Relaxed surfaces of Ti3Si4 (Cmcm)

Miller indices refer to the conventional cell with roughly a = 3.5 Å, b = 9.2 Å, c = 12.6 Å. A slab's termination, or an adsorbate's site, needn't be the most stable one. Unless it was free, the lattice is the bulk crystal's, which may come from another functional.

A (114) slab (40 Si and 30 Ti atoms), relaxed in PBEsol with the first 20 atoms held:
70
Lattice="4.9239 0 0 -0.0207 18.1203 0 0 0 25.0284" pbc="T T F"
Si 0.411 2.009 10.681
Si 3.109 8.415 10.745
Ti 3.293 11.042 10.886
Ti 0.384 13.533 11.878
Si 0.568 16.161 12.02
Si 3.287 4.446 12.083
Ti 1.631 0.436 12.387
Ti 4.451 6.719 12.39
Si 4.513 9.29 12.407
Si 3.698 2.061 12.514
Si 1.226 11.121 12.514
Ti 0.842 3.686 12.642
Si 2.863 12.952 12.621
Ti 2.924 15.523 12.638
Si 4.088 17.796 12.945
Si 1.883 6.081 13.009
Ti 2.067 8.709 13.15
Ti 4.082 11.2 14.142
Si 2.061 2.113 14.347
Si 4.266 13.828 14.284
Si 2.962 2.701 7.392
Si 0.997 9.224 7.352
Ti 2.971 0.215 7.697
Si 2.136 13.967 7.711
Si 1.072 6.949 7.911
Si 0.476 17.681 7.888
Ti 4.008 5.07 8.006
Ti 2.098 11.455 8.079
Si 3.847 15.89 8.11
Ti 0.386 2.104 8.181
Si 1.583 4.407 8.209
Ti 3.356 8.44 8.213
Si 4.467 10.789 8.292
Ti 4.701 13.39 8.713
Ti 1.546 15.87 9.587
Si 1.735 0.349 9.806
Si 4.493 6.729 9.85
Si 2.332 13.365 10.014
Ti 2.838 2.795 10.108
Ti 0.76 8.99 10.058
Si 0.092 4.323 10.196
Si 0.763 11.549 10.194
Ti 4.109 17.814 10.326
Ti 2.06 6.035 10.386
Si 4.007 15.193 10.397
Si 3.369 7.05 14.631
Ti 0.391 16.207 14.642
Ti 3.266 4.428 14.702
Si 1.688 10.694 14.835
Si 2.36 17.92 14.833
Ti 4.559 1.327 14.921
Si 0.119 8.877 15.014
Ti 1.692 13.252 14.97
Si 0.738 3.773 15.222
Si 2.882 15.513 15.179
Ti 0.906 6.372 15.441
Ti 2.674 8.853 16.315
Si 2.908 11.453 16.736
Ti 2.086 2.019 16.847
Ti 4.019 13.803 16.815
Si 0.868 17.835 16.82
Si 3.529 6.353 16.918
Ti 0.353 10.787 16.95
Ti 3.368 17.173 17.022
Si 1.975 4.561 17.14
Si 1.38 15.293 17.118
Ti 4.425 3.907 17.331
Si 0.316 8.275 17.317
Si 4.434 1.421 17.637
Si 1.455 13.019 17.677

A (132) slab (40 Si and 30 Ti atoms), relaxed in PBEsol with the first 24 atoms held:
70
Lattice="6.9561 0 0 -1.75 13.4323 0 0 0 24.8952" pbc="T T F"
Si 3.083 6.798 10.622
Ti 1.478 4.706 10.718
Ti -0.581 11.432 10.692
Ti 5.768 6.656 11.011
Si 4.077 4.719 11.06
Si 5.526 1.617 11.674
Ti 2.085 13.112 11.722
Ti 1.169 1.629 12.015
Ti 1.478 8.336 12.042
Si 4.77 12.97 12.112
Si 4.077 8.107 12.295
Si 3.5 2.774 12.448
Si -0.853 9.49 12.448
Si 1.173 10.873 12.6
Si 0.48 6.009 12.783
Ti 5.831 3.918 12.88
Ti 3.772 10.644 12.854
Si 1.474 3.93 13.221
Ti 3.165 5.867 13.173
Si 2.923 0.829 13.836
Ti -0.518 12.324 13.884
Ti 5.522 0.841 14.177
Ti 5.831 7.548 14.204
Si 2.167 12.182 14.274
Si 3.929 3.231 7.178
Ti 2.128 1.437 7.543
Si 4.731 1.095 7.672
Si 2.387 9.754 7.835
Ti 6.356 3.177 7.912
Si 1.932 4.182 8.039
Ti -0.104 10.053 8.062
Si -0.508 12.555 8.066
Si 5.754 7.628 8.292
Si 4.495 11.225 8.278
Ti 2.012 12.337 8.626
Ti 4.216 5.39 8.658
Si -0.128 5.581 8.699
Ti 1.47 7.607 8.92
Ti 6.402 0.433 9.483
Si 1.108 2.419 9.614
Ti 3.745 2.432 9.817
Ti 4.098 9.096 9.871
Si 2.13 0.324 9.958
Si 1.679 10.152 10.094
Si -0.33 8.823 10.187
Si 6.059 3.785 10.28
Si 3.701 11.608 10.487
Si 1.549 7.372 14.408
Si 0.941 1.763 14.615
Si 5.58 10.157 14.708
Si 3.571 8.827 14.802
Si 4.87 5.223 14.937
Ti 1.152 9.884 15.024
Ti 3.255 3.116 15.078
Si 5.892 3.128 15.282
Ti 0.598 5.115 15.412
Ti 3.78 11.372 15.975
Ti 2.784 0.158 16.238
Si -1.578 13.398 16.196
Ti 3.238 6.643 16.269
Si 0.755 7.755 16.617
Si -0.504 11.352 16.603
Si 5.758 6.424 16.829
Ti 5.354 8.927 16.833
Si 5.068 1.365 16.856
Ti 0.644 2.37 16.983
Si 2.863 9.226 17.06
Si 2.269 4.453 17.223
Ti 4.872 4.111 17.352
Si 3.071 2.317 17.717

A (001) slab (16 Si and 12 Ti atoms), relaxed in PBEsol with the first 10 atoms held:
28
Lattice="4.9239 0 0 -2.4516 6.5019 0 0 0 27.3192" pbc="T T F"
Si 0.411 2.012 12.308
Si -0.815 5.263 12.308
Ti 2.856 1.077 12.436
Ti 1.631 4.328 12.436
Si 0 0 13.66
Si -1.226 3.251 13.66
Ti 0.842 2.174 14.883
Ti -0.384 5.425 14.883
Si 3.287 1.239 15.011
Si 2.061 4.49 15.011
Si 0.261 0.093 7.697
Si 0.493 2.236 8.511
Si -0.617 5.169 8.582
Ti 2.953 1.05 8.744
Ti 1.825 4.453 8.867
Ti -0.746 3.425 10.442
Ti 0.484 0.19 10.452
Si 1.818 2.517 10.498
Si 0.572 5.815 10.547
Si 1.88 0.734 16.821
Si 0.675 3.938 16.772
Ti 3.214 3.061 16.867
Ti 1.993 6.328 16.877
Ti -0.578 5.3 18.452
Ti 0.745 2.201 18.576
Si 1.864 4.584 18.738
Si 3.205 1.015 18.808
Si 3.437 3.158 19.622

A (112) slab (64 Si and 48 Ti atoms), relaxed in PBEsol with the first 44 atoms held:
112
Lattice="9.8478 0 0 2.4516 14.1957 0 0 0 26.2597" pbc="T T F"
Si 0.589 0.152 11.054
Si 5.513 0.152 11.054
Si 4.109 1.997 11.409
Si 9.033 1.997 11.409
Ti 3.225 7.006 11.526
Ti 8.149 7.006 11.526
Ti 5.766 9.135 11.612
Ti 10.689 9.135 11.612
Ti 2.856 11.812 11.758
Ti 7.78 11.812 11.758
Ti 5.397 13.94 11.843
Ti 10.321 13.94 11.843
Si 2.061 4.754 11.961
Si 6.985 4.754 11.961
Si 5.582 6.599 12.316
Si 10.505 6.599 12.316
Si 5.335 11.498 12.647
Si 10.259 11.498 12.647
Ti 4.54 4.211 12.733
Ti 9.464 4.211 12.733
Si 2.472 2.631 13.13
Si 7.396 2.631 13.13
Si 3.698 9.729 13.13
Si 8.622 9.729 13.13
Ti 0.405 1.05 13.527
Ti 5.329 1.05 13.527
Si 2.061 7.96 13.612
Si 6.985 7.96 13.612
Si 6.739 12.858 13.943
Si 11.662 12.858 13.943
Si 2.883 0.508 14.299
Si 7.807 0.508 14.299
Ti 1.999 5.517 14.416
Ti 6.923 5.517 14.416
Ti 4.54 7.646 14.502
Ti 9.464 7.646 14.502
Ti 6.555 10.323 14.647
Ti 11.478 10.323 14.647
Ti 4.171 12.451 14.733
Ti 9.095 12.451 14.733
Si 0.835 3.265 14.851
Si 5.759 3.265 14.851
Si 4.356 5.11 15.206
Si 9.28 5.11 15.206
Si 9.978 5.241 7.19
Si 11.372 12.987 7.596
Si 4.631 10.947 7.748
Si 9.586 11.067 7.681
Ti 7.751 3.887 7.99
Ti 2.646 3.977 8.013
Si 1.736 1.536 8.12
Si 6.584 1.579 8.104
Si 5.246 3.515 8.319
Si 10.127 3.312 8.52
Si 8.389 6.267 8.832
Ti 4.545 8.647 8.815
Ti 9.482 8.7 8.751
Ti 2.263 10.678 8.847
Ti 7.194 10.695 8.818
Si 3.428 6.258 8.937
Ti 3.955 13.259 8.893
Ti 8.938 1.086 8.956
Ti 4.082 1.27 9.007
Ti 9.016 13.371 8.996
Si 6.937 8.079 9.188
Si 1.991 8.083 9.277
Si 6.508 13 9.647
Ti 5.87 5.695 9.816
Ti 10.763 5.686 9.859
Si 11.398 12.879 9.899
Si 9.724 11.049 10.063
Si 4.872 11.114 10.095
Si 3.77 4.175 10.237
Si 8.591 4.277 10.293
Ti 6.533 2.572 10.622
Ti 1.647 2.558 10.66
Si 3.256 9.417 10.793
Si 8.162 9.397 10.772
Si 9.065 10.04 15.467
Si 4.158 10.06 15.488
Ti 3.335 2.69 15.638
Ti 8.222 2.703 15.6
Si 1.277 0.985 15.967
Si 6.099 1.087 16.023
Si 7.448 8.343 16.164
Si 2.596 8.409 16.197
Si 10.77 6.579 16.36
Ti 6.45 13.762 16.443
Ti 11.405 13.771 16.401
Si 5.812 6.458 16.613
Si 10.329 11.375 16.983
Si 5.383 11.379 17.072
Ti 5.786 3.992 17.252
Ti 0.931 4.176 17.304
Ti 3.304 6.087 17.264
Si 8.892 13.199 17.322
Ti 8.365 6.199 17.366
Ti 5.126 8.762 17.442
Ti 10.057 8.779 17.413
Ti 7.775 10.811 17.445
Si 3.931 13.19 17.428
Ti 2.838 10.758 17.509
Si 9.59 1.949 17.74
Si 4.623 1.746 17.941
Si 8.133 3.726 18.14
Ti 7.222 1.285 18.247
Si 3.285 3.683 18.156
Ti 2.117 1.374 18.269
Si 7.69 8.511 18.512
Si 2.734 8.39 18.578
Si 10.796 6.471 18.664
Si 9.738 0.021 19.07

A (113) slab (40 Si and 30 Ti atoms), relaxed in PBEsol with the first 23 atoms held:
70
Lattice="4.9239 0 0 -1.2465 15.9488 0 0 0 27.4073" pbc="T T F"
Ti 0.384 14.27 11.522
Ti 4.171 0.399 11.993
Si 0.411 2.693 11.973
Si 2.863 13.8 12.34
Si 1.226 11.973 12.495
Si -0.411 10.145 12.649
Si 3.287 5.304 13.016
Ti -0.473 7.598 12.997
Ti 2.067 9.676 13.467
Ti 0.842 4.631 13.676
Si 1.883 7.054 13.7
Si 3.698 3.004 13.781
Ti 1.631 1.378 13.885
Si -0.658 14.903 13.862
Ti -0.842 12.282 14.095
Si 4.109 0.705 14.546
Ti 1.699 14.36 14.565
Si 1.637 11.812 14.913
Si 0 9.985 15.067
Si 3.287 8.157 15.221
Si 2.061 3.316 15.588
Ti 3.225 5.61 15.569
Ti 0.842 7.688 16.039
Si 2.292 14.267 7.402
Si 0.308 0.267 7.595
Si 1.012 9.396 7.675
Ti 2.121 11.757 8.04
Si -0.443 11.082 8.37
Si 1.077 7.196 8.527
Ti -0.131 13.712 8.474
Ti 3.364 8.736 8.625
Si 2.93 2.917 8.654
Ti 3.957 5.334 8.9
Ti 2.759 0.356 8.981
Si 1.522 4.682 9.177
Ti 0.354 2.319 9.399
Si 2.356 13.851 9.746
Si -0.939 15.698 9.849
Si 0.793 12.059 10.148
Ti 0.765 9.513 10.371
Si -0.436 7.25 10.466
Ti 3.303 11.639 10.887
Ti 2.048 6.626 11.102
Si 3.108 9.034 11.139
Si 0.066 4.924 11.167
Si 1.8 0.952 11.273
Ti 2.825 3.417 11.3
Ti 4.579 2.59 16.269
Si 0.693 5.076 16.279
Si 2.367 1.116 16.41
Si 3.04 12.931 16.42
Ti -0.828 15.335 16.459
Ti 2.866 10.314 16.68
Si 1.66 14.727 17.082
Ti 0.467 12.455 17.184
Si 0.455 9.887 17.412
Si 3.765 8.071 17.765
Si 2.092 6.138 17.906
Ti 2.117 3.58 18.066
Si 0.906 1.312 18.411
Ti -0.372 5.697 18.502
Ti 3.404 0.681 18.673
Si 4.472 3.144 18.925
Ti 2.793 13.253 18.928
Si 0.162 14.774 19.032
Ti 1.491 8.299 19.093
Si 1.697 10.906 19.185
Ti 4.067 10.257 19.496
Si 0.231 12.586 19.882
Si 4.066 7.777 20.105

A (010) slab (48 Si and 36 Ti atoms), relaxed in PBEsol with the first 32 atoms held:
84
Lattice="6.9488 0 0 0 12.6192 0 0 0 28.5218" pbc="T T F"
Si 1.737 0 11.957
Si 5.212 0 11.957
Si 1.737 6.31 11.957
Si 5.212 6.31 11.957
Ti 1.737 9.464 12.463
Ti 5.212 9.464 12.463
Si 0 7.661 13.052
Si 3.474 7.661 13.052
Si 0 11.268 13.052
Si 3.474 11.268 13.052
Ti 0 1.223 13.512
Ti 3.474 1.223 13.512
Ti 0 5.086 13.512
Ti 3.474 5.086 13.512
Si 1.737 3.155 13.97
Si 5.212 3.155 13.97
Si 0 9.464 14.552
Si 3.474 9.464 14.552
Ti 1.737 7.533 15.01
Ti 5.212 7.533 15.01
Ti 1.737 11.396 15.01
Ti 5.212 11.396 15.01
Si 1.737 1.352 15.47
Si 5.212 1.352 15.47
Si 1.737 4.958 15.47
Si 5.212 4.958 15.47
Ti 0 3.155 16.059
Ti 3.474 3.155 16.059
Si 0 0 16.565
Si 3.474 0 16.565
Si 0 6.31 16.565
Si 3.474 6.31 16.565
Si 0 6.629 7.783
Si 3.475 12.3 7.783
Ti 0 9.261 7.917
Ti 3.475 9.668 7.917
Si 2.06 7.611 8.263
Si 4.891 7.611 8.264
Si 1.416 11.318 8.264
Si 5.534 11.318 8.263
Ti 1.785 1.127 9.115
Ti 5.164 1.127 9.116
Ti 1.69 5.183 9.116
Ti 5.259 5.182 9.115
Si 0 3.119 9.223
Si 3.474 3.191 9.223
Si 1.738 9.464 9.884
Si 5.212 9.465 9.884
Ti 3.475 7.547 10.448
Ti 0 7.595 10.361
Ti 3.474 11.334 10.361
Ti 0.001 11.382 10.448
Si 0 1.381 10.891
Si 3.474 1.404 10.923
Si 3.475 4.928 10.891
Si 6.948 4.906 10.923
Ti 1.737 3.156 11.453
Ti 5.211 3.154 11.453
Ti 0 9.464 17.069
Ti 3.475 9.465 17.069
Si 1.738 7.713 17.599
Si 5.211 7.691 17.631
Si 1.737 11.238 17.631
Si 5.212 11.215 17.599
Ti 1.736 1.237 18.074
Ti 5.211 5.072 18.074
Ti 5.212 1.285 18.161
Ti 1.738 5.025 18.161
Si -0.001 3.155 18.637
Si 3.474 3.154 18.637
Si 5.211 9.429 19.299
Si 1.737 9.5 19.299
Ti 0.047 7.437 19.405
Ti 3.427 7.437 19.406
Ti 3.522 11.492 19.405
Ti 6.901 11.492 19.406
Si 0.321 1.302 20.258
Si 3.152 1.301 20.259
Si 3.795 5.008 20.258
Si 6.626 5.009 20.259
Ti 5.211 2.951 20.605
Ti 1.737 3.358 20.605
Si 5.211 0.319 20.739
Si 1.737 5.99 20.739

A (115) slab (48 Si and 36 Ti atoms), relaxed in PBEsol with the first 31 atoms held:
84
Lattice="4.9239 0 0 1.2051 20.5782 0 0 0 26.9933" pbc="T T F"
Si 2.04 19.161 11.337
Si 2.452 16.744 11.503
Si 2.863 14.326 11.669
Ti 4.519 18.344 11.809
Ti 1.999 0.809 11.892
Ti 2.856 7.638 12.133
Si 2.061 3.363 12.192
Si 4.356 0.107 12.437
Si 3.698 5.171 12.5
Si 3.04 10.234 12.563
Si 0.411 6.978 12.808
Ti 4.54 2.703 12.867
Ti 5.397 9.532 13.108
Ti 4.082 12.575 13.191
Si 5.739 16.593 13.331
Si 1.226 14.176 13.497
Si 1.637 11.758 13.663
Ti 3.293 15.776 13.802
Ti 1.979 18.819 13.886
Ti 1.631 5.07 14.126
Si 0.835 0.795 14.186
Si 4.335 18.117 14.431
Si 2.472 2.603 14.493
Si 1.815 7.666 14.556
Si 4.109 4.41 14.801
Ti 3.314 0.135 14.86
Ti 4.171 6.964 15.101
Ti 2.856 10.007 15.185
Si 4.513 14.026 15.324
Si 4.924 11.608 15.49
Si 5.335 9.19 15.656
Si 3.492 3.905 7.174
Si 3.546 1.681 7.638
Ti 0.93 3.047 7.977
Si 4.625 8.545 8.058
Ti 4.6 6.025 8.161
Si 2.038 5.341 8.282
Ti 5.417 12.86 8.503
Si 5.414 15.362 8.465
Si 1.392 10.389 8.648
Si 2.948 12.178 8.618
Ti 2.272 7.854 8.983
Ti 2.825 14.649 9.185
Si 1.99 1.095 9.262
Ti 1.491 17.655 9.371
Si 3.649 19.308 9.404
Si 3.997 16.885 9.523
Ti 4.466 0.426 9.858
Ti 3.246 3.35 9.878
Ti 4.019 10.215 10.122
Si 3.244 5.872 10.257
Si 4.828 7.684 10.287
Si 0.683 2.67 10.458
Si 4.179 12.764 10.616
Si 1.563 9.458 10.846
Ti 0.84 5.254 10.863
Ti 1.656 12.058 11.06
Ti 5.293 15.137 11.194
Ti 2.083 13.203 15.802
Ti 5.72 16.286 15.93
Ti 0.401 2.534 16.138
Si 5.809 18.883 16.147
Si 3.193 15.581 16.376
Si 0.565 5.131 16.532
Si 1.336 0.094 16.687
Si 2.938 1.903 16.742
Ti 3.352 18.133 16.875
Ti 2.915 4.44 17.107
Ti 1.674 7.366 17.064
Si 3.374 11.424 17.476
Si 3.778 8.936 17.586
Ti 0.948 10.691 17.631
Si 4.113 6.584 17.836
Ti 4.551 13.676 17.803
Ti 5.091 20.475 18.01
Si 5.972 17.949 18.344
Si 4.421 16.155 18.374
Si 1.969 12.973 18.521
Ti 1.953 15.477 18.485
Ti 1.522 1.78 18.789
Si 4.055 2.353 18.823
Si 2.731 19.82 18.916
Ti 0.358 4.562 18.961
Si 2.746 4.044 19.688

A (113) slab (40 Si and 30 Ti atoms), relaxed in PBEsol with the first 25 atoms held:
70
Lattice="4.9239 0 0 -1.2465 15.9488 0 0 0 27.4802" pbc="T T F"
Si 2.061 3.316 11.729
Ti 3.225 5.61 11.71
Ti 0.842 7.688 12.181
Ti 4.54 2.643 12.39
Si 0.658 5.066 12.413
Si 2.472 1.016 12.495
Si 3.04 12.915 12.576
Ti -0.842 15.339 12.599
Ti 2.856 10.294 12.809
Ti 0.473 12.372 13.279
Si 1.637 14.666 13.26
Si 0.411 9.824 13.627
Si 3.698 7.997 13.781
Si 2.061 6.169 13.935
Si 0.835 1.328 14.302
Ti 1.999 3.622 14.283
Ti -0.384 5.7 14.753
Ti 3.314 0.655 14.963
Si 4.356 3.078 14.986
Si 1.815 10.927 15.148
Si 0 14.977 15.067
Ti 2.856 13.351 15.171
Ti 1.631 8.306 15.381
Si 0.411 12.678 15.832
Ti -0.753 10.384 15.851
Si -0.045 4.973 7.218
Si 1.675 0.918 7.332
Ti 2.727 3.298 7.664
Si 0.282 2.708 7.956
Ti 0.455 14.452 7.998
Ti 4.014 0.432 8.226
Si 2.908 13.83 8.279
Si -0.331 10.109 8.594
Si 1.362 12.088 8.738
Si 3.368 5.307 9.071
Ti -0.391 7.658 9.27
Si 1.983 7.088 9.655
Ti 2.244 9.717 9.683
Ti 0.892 4.64 9.849
Si 3.73 3.012 9.95
Ti 1.564 1.395 10.016
Si -0.781 14.893 10.066
Ti -0.923 12.274 10.2
Si 4.053 0.716 10.722
Ti 1.624 14.316 10.67
Si -0.121 9.852 10.956
Si 1.544 11.728 11.106
Si 3.243 8.103 11.399
Si 4.164 7.883 16.142
Si 0.913 4.264 16.454
Si 2.585 6.127 16.574
Si 3.3 15.266 16.844
Ti 0.818 1.684 16.889
Ti 3.374 3.714 17.345
Si 3.218 1.099 17.489
Ti 0.833 14.611 17.541
Si 3.636 12.922 17.59
Ti 1.568 11.358 17.75
Ti 0.224 6.284 17.863
Si 0.489 8.923 17.9
Ti 2.859 8.288 18.227
Si 3.983 10.648 18.555
Si 1.083 3.914 18.819
Si 2.793 5.86 18.936
Si 4.45 2.17 19.274
Ti 3.298 15.575 19.342
Ti 1.977 1.563 19.551
Si 2.067 13.271 19.582
Ti -0.374 12.797 19.857
Si 0.727 15.104 20.198

A (112) slab (32 Si and 24 Ti atoms), relaxed in PBEsol with the first 22 atoms held:
56
Lattice="4.9239 0 0 2.4516 14.1957 0 0 0 26.2597" pbc="T T F"
Si 1.815 1.641 11.054
Si 5.335 3.486 11.409
Ti 4.451 8.495 11.526
Ti 2.067 10.624 11.612
Ti 4.171 1.234 11.843
Ti 4.082 13.301 11.758
Si 3.287 6.243 11.961
Si 1.883 8.088 12.316
Si 6.561 12.987 12.647
Ti 5.766 5.7 12.733
Si 3.698 4.12 13.13
Si 4.924 11.218 13.13
Ti 1.631 2.539 13.527
Si 3.287 9.449 13.612
Si 0.589 0.152 13.943
Si 4.109 1.997 14.299
Ti 3.225 7.006 14.416
Ti 5.766 9.135 14.502
Ti 2.856 11.812 14.647
Ti 5.397 13.94 14.733
Si 2.061 4.754 14.851
Si 5.582 6.599 15.206
Si 0.306 0.294 7.548
Si 5.983 12.548 7.689
Si 2.933 3.066 8.128
Ti 4.013 5.364 8.05
Si 1.569 4.939 8.414
Ti 5.78 10.195 8.767
Ti 3.562 12.2 8.843
Ti 2.768 0.625 8.918
Ti 5.284 2.62 8.945
Si 4.641 7.768 8.873
Si 3.219 9.586 9.244
Ti 2.129 7.198 9.83
Si 0.311 0.197 9.863
Si 6.05 12.556 10.066
Si 4.948 5.745 10.283
Ti 2.871 4.051 10.645
Si 4.479 10.892 10.791
Si 5.366 11.535 15.492
Ti 4.57 4.174 15.638
Si 2.431 2.609 15.994
Si 3.768 9.837 16.154
Ti 0.349 1.045 16.39
Si 2.081 7.952 16.595
Si 6.649 12.849 17.018
Ti 2.141 5.485 17.24
Si 2.803 0.515 17.282
Ti 4.541 7.629 17.288
Ti 6.427 10.275 17.426
Ti 4.104 12.346 17.511
Si 0.951 3.302 17.898
Si 4.493 5.192 18.174
Ti 3.428 2.769 18.292
Si 4.08 9.989 18.506
Si 1.291 1.202 19.036

A (112) slab (32 Si and 24 Ti atoms), relaxed in PBEsol with the first 22 atoms held:
56
Lattice="4.9239 0 0 2.4516 14.1957 0 0 0 25.8625" pbc="T T F"
Si 3.287 9.449 10.723
Si 0.589 0.152 11.054
Si 4.109 1.997 11.409
Ti 3.225 7.006 11.526
Ti 5.766 9.135 11.612
Ti 2.856 11.812 11.758
Ti 5.397 13.94 11.843
Si 2.061 4.754 11.961
Si 5.582 6.599 12.316
Si 5.335 11.498 12.647
Ti 4.54 4.211 12.733
Si 2.472 2.631 13.13
Si 3.698 9.729 13.13
Ti 0.405 1.05 13.527
Si 2.061 7.96 13.612
Si 6.739 12.858 13.943
Si 2.883 0.508 14.299
Ti 1.999 5.517 14.416
Ti 4.54 7.646 14.502
Ti 6.555 10.323 14.647
Ti 4.171 12.451 14.733
Si 0.835 3.265 14.851
Si 4.943 5.415 7.185
Si 6.455 13.031 7.537
Si 4.759 11.076 7.668
Ti 2.693 3.994 7.972
Si 1.685 1.611 8.091
Si 5.16 3.407 8.438
Ti 4.586 8.706 8.714
Ti 2.344 10.739 8.799
Ti 4.02 1.133 8.943
Si 3.439 6.286 8.902
Ti 3.993 13.361 8.901
Si 2.022 8.123 9.218
Ti 5.854 5.722 9.848
Si 6.469 12.916 9.852
Si 4.85 11.091 10.047
Si 3.686 4.248 10.272
Ti 1.615 2.568 10.638
Si 4.385 5.125 15.204
Si 4.156 10.038 15.471
Ti 3.309 2.7 15.629
Si 1.183 1.073 15.985
Si 2.543 8.346 16.147
Ti 6.494 13.766 16.426
Si 5.786 6.475 16.598
Si 5.429 11.382 17.011
Ti 0.869 4.012 17.238
Ti 3.319 6.146 17.273
Si 3.992 13.203 17.343
Ti 5.194 8.796 17.416
Ti 2.881 10.804 17.456
Si 4.557 1.798 17.892
Si 3.23 3.726 18.138
Ti 2.117 1.379 18.228
Si 2.849 8.48 18.501

A (021) slab (24 Si and 18 Ti atoms), relaxed in PBEsol with the first 21 atoms held:
42
Lattice="3.4744 0 0 1.7372 13.4339 0 0 0 29.0283" pbc="T T F"
Ti 3.474 0.37 11.743
Si 1.737 2.266 11.678
Si 3.474 9.022 11.786
Si 1.737 10.667 12.35
Si 3.474 12.312 12.915
Si 3.474 5.635 13.023
Ti 1.737 7.53 12.957
Ti 3.474 3.058 13.473
Si 1.737 1.086 13.705
Ti 3.474 10.051 14.23
Si 1.737 4.74 14.514
Ti 1.737 12.863 14.798
Si 1.737 8.394 15.323
Ti 3.474 6.422 15.555
Si 3.474 3.846 16.006
Ti 1.737 1.95 16.071
Si 1.737 10.602 16.114
Si 3.474 12.247 16.678
Si 3.474 0.458 17.242
Ti 3.474 9.111 17.285
Si 1.737 7.215 17.35
Si 3.474 0.683 7.395
Ti 3.474 12.275 7.547
Si 1.737 10.606 8.522
Ti 1.737 1.304 9.267
Si 1.737 12.855 9.387
Ti 1.737 8.588 10.075
Si 3.474 3.086 10.282
Ti 3.474 11.306 10.452
Si 3.474 6.785 10.824
Ti 1.737 4.82 11.33
Ti 1.737 4.672 17.701
Si 3.474 2.694 18.134
Ti 1.737 11.64 18.597
Si 3.474 6.375 18.752
Ti 1.737 0.887 19.059
Si 3.474 9.988 19.635
Ti 1.737 8.11 19.789
Si 3.474 12.164 20.547
Si 3.474 0.178 20.891
Ti 1.737 10.627 21.512
Si 3.474 8.764 21.646

A (134) slab (48 Si and 36 Ti atoms), relaxed in PBEsol with the first 38 atoms held:
84
Lattice="6.9561 0 0 3.456 15.6196 0 0 0 27.1022" pbc="T T F"
Si 4.629 12.838 11.292
Si 8.226 14.989 11.403
Ti 6.684 4.721 11.495
Ti 7.228 12.548 11.472
Si 3.776 1.488 11.558
Si 2.327 4.639 11.826
Ti 6.375 1.405 11.889
Ti 2.331 9.199 11.912
Si 8.289 6.758 11.981
Si 4.93 8.908 12.092
Ti 4.018 6.513 12.316
Si 1.75 2.385 12.622
Si 6.956 10.195 12.622
Ti 9.894 13.877 12.927
Si 8.982 11.482 13.151
Ti 4.625 11.192 13.331
Si 5.623 13.633 13.262
Si 1.173 0.132 13.417
Ti 4.081 3.365 13.354
Ti 3.772 0.049 13.749
Si 6.68 3.282 13.685
Si 5.686 5.401 13.84
Ti 6.684 7.843 13.771
Si 2.327 7.552 13.951
Ti 1.415 5.157 14.175
Si 6.103 1.029 14.481
Si 4.353 8.839 14.481
Ti 7.291 12.521 14.787
Si 6.379 10.126 15.01
Si 3.02 12.277 15.121
Ti 1.478 2.009 15.213
Ti 8.978 9.835 15.19
Si 8.982 14.396 15.276
Si 4.077 1.926 15.544
Ti 4.081 6.486 15.63
Ti 4.625 14.313 15.608
Si 3.083 4.045 15.699
Si 6.68 6.196 15.81
Ti 7.34 2.382 7.529
Si 3.029 2.094 7.585
Si 9.974 15.603 7.594
Si 2.136 4.262 7.732
Ti 5.515 15.461 8.117
Ti 4.587 4.064 8.373
Si 7.076 5.067 8.754
Si 5.501 12.988 9.114
Ti 4.712 1.027 9.164
Si 7.462 14.212 9.258
Si 0.391 0.798 9.625
Ti 2.418 5.977 9.704
Si 6.36 2.906 9.783
Si 5.004 6.099 9.831
Ti 9.977 14.028 9.752
Ti 2.025 2.784 10.019
Si 3.982 8.19 9.976
Si 7.528 10.212 10.172
Ti 5.067 10.612 10.26
Ti 6.645 7.899 10.551
Si 2.606 11.545 10.742
Si 4.321 3.907 10.827
Ti 5.572 15.22 11.02
Ti 5.738 3.814 16.082
Si 6.988 15.127 16.275
Si 1.747 7.489 16.36
Ti 4.664 11.135 16.552
Ti 6.242 8.422 16.842
Si 3.781 8.822 16.93
Ti 5.828 0.631 17.083
Si 7.327 10.844 17.126
Si 1.493 0.509 17.319
Si 6.305 12.936 17.272
Ti 1.332 5.006 17.351
Ti 8.891 13.057 17.398
Si 7.462 2.616 17.477
Si 3.847 4.822 17.844
Ti 3.141 2.387 17.938
Si 5.808 6.046 17.988
Si 4.233 13.967 18.348
Ti 6.723 14.97 18.729
Ti 5.794 3.573 18.985
Si 9.174 14.772 19.37
Si 4.824 1.32 19.517
Si 1.336 3.431 19.508
Ti 0.513 1.032 19.573
